Relaxed structures from a DFT study of an adlayer of SiF on Mo(321)

They can include metastable forms and reference structures, such as a clean host or a free molecule. Learned potentials proposed many of the starting structures, and made any amorphous part.

A slab (F13Mo66Si13), relaxed in rev-vdW-DF2 with the first 30 atoms held:
92
Lattice="9.9571 0 0 -1.9914 11.1768 0 0 0 25" pbc="T T F"
Mo 0 0 6
Mo 7.966 1.863 6
Mo 5.974 3.726 6
Mo 3.983 5.588 6
Mo 1.991 7.451 6
Mo 0 9.314 6
Mo 2.987 0.532 6.841
Mo 0.996 2.395 6.841
Mo 8.961 4.258 6.841
Mo 6.97 6.121 6.841
Mo 4.978 7.983 6.841
Mo 2.987 9.846 6.841
Mo 5.974 1.065 7.683
Mo 3.983 2.927 7.683
Mo 1.991 4.79 7.683
Mo 0 6.653 7.683
Mo 7.966 8.516 7.683
Mo 5.974 10.379 7.683
Mo 8.961 1.597 8.525
Mo 6.97 3.46 8.525
Mo 4.978 5.322 8.525
Mo 2.987 7.185 8.525
Mo 0.996 9.048 8.525
Mo -0.996 10.911 8.525
Mo 3.983 0.266 9.366
Mo 1.991 2.129 9.366
Mo 0 3.992 9.366
Mo 7.966 5.854 9.366
Mo 5.974 7.717 9.366
Mo 3.983 9.58 9.366
Mo 6.976 0.794 10.204
Mo 4.987 2.65 10.184
Mo 2.982 4.508 10.174
Mo 0.985 6.377 10.189
Mo -1.004 8.246 10.215
Mo 6.972 10.104 10.206
Mo 6.011 5.064 11.041
Mo 4.01 6.917 11.023
Mo 2.027 8.779 11.033
Mo 0.028 10.642 11.043
Mo 0.028 1.323 11.054
Mo 7.992 3.196 11.054
Mo 3.007 1.822 11.884
Mo 1.003 3.68 11.884
Mo 8.96 5.559 11.931
Mo 6.984 7.419 11.937
Mo 5.002 9.271 11.888
Mo 3.033 11.143 11.874
Mo 6.012 2.402 12.648
Mo 4.018 4.231 12.597
Mo 2.022 6.093 12.603
Mo 7.997 0.504 12.68
Mo 0.065 7.962 12.652
Mo 7.985 9.822 12.709
Mo 4.934 6.563 13.592
Mo 1.099 10.341 13.557
Mo 0.986 1.004 13.672
Mo 8.956 2.869 13.659
Mo 6.961 4.742 13.737
Mo 2.995 8.427 13.663
Mo 2.087 3.569 14.343
Mo 4.041 1.66 14.354
Mo 0.086 5.412 14.382
Mo 4.033 11.025 14.36
Mo 8.105 7.404 14.532
Mo 5.919 9.078 14.486
Si -0.783 9.72 14.93
Si 4.738 4.058 15.05
Si 8.809 0.248 15.094
Si 6.84 2.21 15.095
Si 2.782 5.955 15.098
Si 0.903 7.749 15.113
Si 6.016 6.662 15.738
Si 2.119 1.582 15.901
Si 0.151 3.334 15.867
Si 8.18 5.248 15.944
Si 2.102 10.836 15.886
Si 3.999 9.019 15.963
Si 7.324 8.882 16.491
F 8.864 0.589 16.689
F 6.878 2.435 16.698
F 4.786 4.119 16.669
F 2.899 6.14 16.706
F 0.895 8.043 16.717
F -1.188 9.94 16.75
F 5.63 6.5 17.279
F 1.843 1.274 17.447
F -0.163 3.075 17.412
F 1.701 10.533 17.404
F 7.915 5.013 17.502
F 3.773 8.675 17.503
F 7.06 8.71 18.047

A slab (F14Mo66Si14), relaxed in rev-vdW-DF2 with the first 30 atoms held:
94
Lattice="9.9571 0 0 -1.9914 11.1768 0 0 0 25" pbc="T T F"
Mo 0 0 6
Mo 7.966 1.863 6
Mo 5.974 3.726 6
Mo 3.983 5.588 6
Mo 1.991 7.451 6
Mo 0 9.314 6
Mo 2.987 0.532 6.841
Mo 0.996 2.395 6.841
Mo 8.961 4.258 6.841
Mo 6.97 6.121 6.841
Mo 4.978 7.983 6.841
Mo 2.987 9.846 6.841
Mo 5.974 1.065 7.683
Mo 3.983 2.927 7.683
Mo 1.991 4.79 7.683
Mo 0 6.653 7.683
Mo 7.966 8.516 7.683
Mo 5.974 10.379 7.683
Mo 8.961 1.597 8.525
Mo 6.97 3.46 8.525
Mo 4.978 5.322 8.525
Mo 2.987 7.185 8.525
Mo 0.996 9.048 8.525
Mo -0.996 10.911 8.525
Mo 3.983 0.266 9.366
Mo 1.991 2.129 9.366
Mo 0 3.992 9.366
Mo 7.966 5.854 9.366
Mo 5.974 7.717 9.366
Mo 3.983 9.58 9.366
Mo 6.97 0.799 10.184
Mo 4.979 2.669 10.194
Mo 2.987 4.515 10.196
Mo 0.996 6.387 10.184
Mo -0.995 8.257 10.194
Mo 6.97 10.104 10.196
Mo 0.044 1.318 11.046
Mo 4.027 6.906 11.046
Mo 8.016 3.19 11.074
Mo 6.002 5.054 11.052
Mo 2.042 8.778 11.074
Mo 0.027 10.643 11.052
Mo 2.999 1.836 11.916
Mo 1.02 3.686 11.901
Mo -0.985 5.573 11.877
Mo 6.982 7.425 11.916
Mo 5.003 9.274 11.901
Mo 2.998 11.161 11.877
Mo 7.98 0.509 12.618
Mo 5.997 2.373 12.627
Mo 2.006 6.098 12.618
Mo 0.023 7.961 12.626
Mo 4.018 4.246 12.691
Mo 8.001 9.835 12.691
Mo 0.991 1.034 13.635
Mo 8.967 2.874 13.601
Mo 7.008 4.734 13.635
Mo 4.974 6.622 13.635
Mo 2.992 8.463 13.601
Mo 1.034 10.323 13.635
Mo 4.099 1.724 14.447
Mo 2.046 3.52 14.449
Mo 0.047 5.375 14.358
Mo 8.082 7.312 14.447
Mo 6.029 9.108 14.449
Mo 4.03 10.964 14.358
Si 8.772 0.299 15.008
Si 2.798 5.887 15.008
Si 6.79 2.159 15.071
Si 4.992 4.052 15.063
Si 0.816 7.747 15.071
Si -0.982 9.641 15.064
Si 8.049 5.188 15.858
Si 2.074 10.776 15.858
Si 1.101 1.619 16.022
Si 5.083 7.207 16.022
Si 0.631 4.254 16.449
Si 4.614 9.842 16.449
F 8.903 0.538 16.643
Si 3.173 2.234 16.634
F 2.929 6.126 16.643
Si 7.155 7.822 16.634
F 6.964 2.405 16.672
F 5.003 4.443 16.656
F 0.99 7.994 16.672
F -0.972 10.031 16.656
F -0.103 2.792 17.055
F 3.879 8.38 17.055
F 7.777 4.887 17.416
F 1.803 10.475 17.416
F 0.947 4.864 17.887
F 4.929 10.453 17.887
F 3.556 2.686 18.113
F 7.538 8.274 18.113

A slab (F14Mo66Si14), relaxed in rev-vdW-DF2 with the first 30 atoms held:
94
Lattice="9.9571 0 0 -1.9914 11.1768 0 0 0 25" pbc="T T F"
Mo 0 0 6
Mo 7.966 1.863 6
Mo 5.974 3.726 6
Mo 3.983 5.588 6
Mo 1.991 7.451 6
Mo 0 9.314 6
Mo 2.987 0.532 6.841
Mo 0.996 2.395 6.841
Mo 8.961 4.258 6.841
Mo 6.97 6.121 6.841
Mo 4.978 7.983 6.841
Mo 2.987 9.846 6.841
Mo 5.974 1.065 7.683
Mo 3.983 2.927 7.683
Mo 1.991 4.79 7.683
Mo 0 6.653 7.683
Mo 7.966 8.516 7.683
Mo 5.974 10.379 7.683
Mo 8.961 1.597 8.525
Mo 6.97 3.46 8.525
Mo 4.978 5.322 8.525
Mo 2.987 7.185 8.525
Mo 0.996 9.048 8.525
Mo -0.996 10.911 8.525
Mo 3.983 0.266 9.366
Mo 1.991 2.129 9.366
Mo 0 3.992 9.366
Mo 7.966 5.854 9.366
Mo 5.974 7.717 9.366
Mo 3.983 9.58 9.366
Mo 6.959 0.799 10.179
Mo 4.971 2.67 10.203
Mo 2.988 4.518 10.194
Mo 0.995 6.401 10.187
Mo -0.988 8.253 10.213
Mo 6.971 10.103 10.187
Mo 0.026 1.323 11.021
Mo 6.013 5.045 11.033
Mo 8.013 3.189 11.057
Mo 4.031 6.913 11.072
Mo 2.024 8.787 11.107
Mo 0.04 10.647 11.065
Mo 3.006 1.839 11.907
Mo 1.02 3.703 11.88
Mo -0.968 5.563 11.88
Mo 6.993 7.421 11.885
Mo 4.998 9.3 11.883
Mo 2.98 11.153 11.917
Mo 7.974 0.513 12.606
Mo 6.001 2.366 12.618
Mo 1.993 6.088 12.624
Mo 4 4.265 12.731
Mo 0.022 7.957 12.723
Mo 7.992 9.841 12.678
Mo 0.974 1.086 13.531
Mo 5.001 6.657 13.517
Mo 8.954 2.873 13.616
Mo 7.005 4.711 13.592
Mo 2.998 8.447 13.617
Mo 0.98 10.325 13.78
Mo 0.067 5.301 14.415
Mo 7.94 7.157 14.372
Mo 6.045 9.099 14.39
Mo 4.043 10.935 14.389
Mo 4.124 1.74 14.452
Mo 2.035 3.487 14.47
Si 8.868 0.375 14.996
Si 5.069 3.983 14.994
Si 2.839 5.981 15.004
Si -1.181 9.401 15.05
Si 6.821 2.148 15.075
Si 0.908 7.624 15.133
Si 1.869 0.731 15.765
Si 8.066 5.163 15.885
Si 2.187 10.773 15.958
Si 6.397 7.469 16.336
Si 4.634 9.568 16.42
F 8.974 0.552 16.603
Si 3.002 2.518 16.583
Si 0.684 4.132 16.57
F 6.941 2.367 16.684
F 4.966 4.561 16.665
F 0.909 7.987 16.718
F -1.148 9.745 16.655
Si 4.321 6.398 16.839
F 3.641 8.311 17.072
F -0.129 3.01 17.377
F 7.678 4.869 17.413
F 1.992 10.522 17.534
F 1.234 5.079 17.745
F 6.959 7.861 17.805
F 5.014 10.229 17.82
F 3.405 2.774 18.103
F 3.875 6.105 18.336
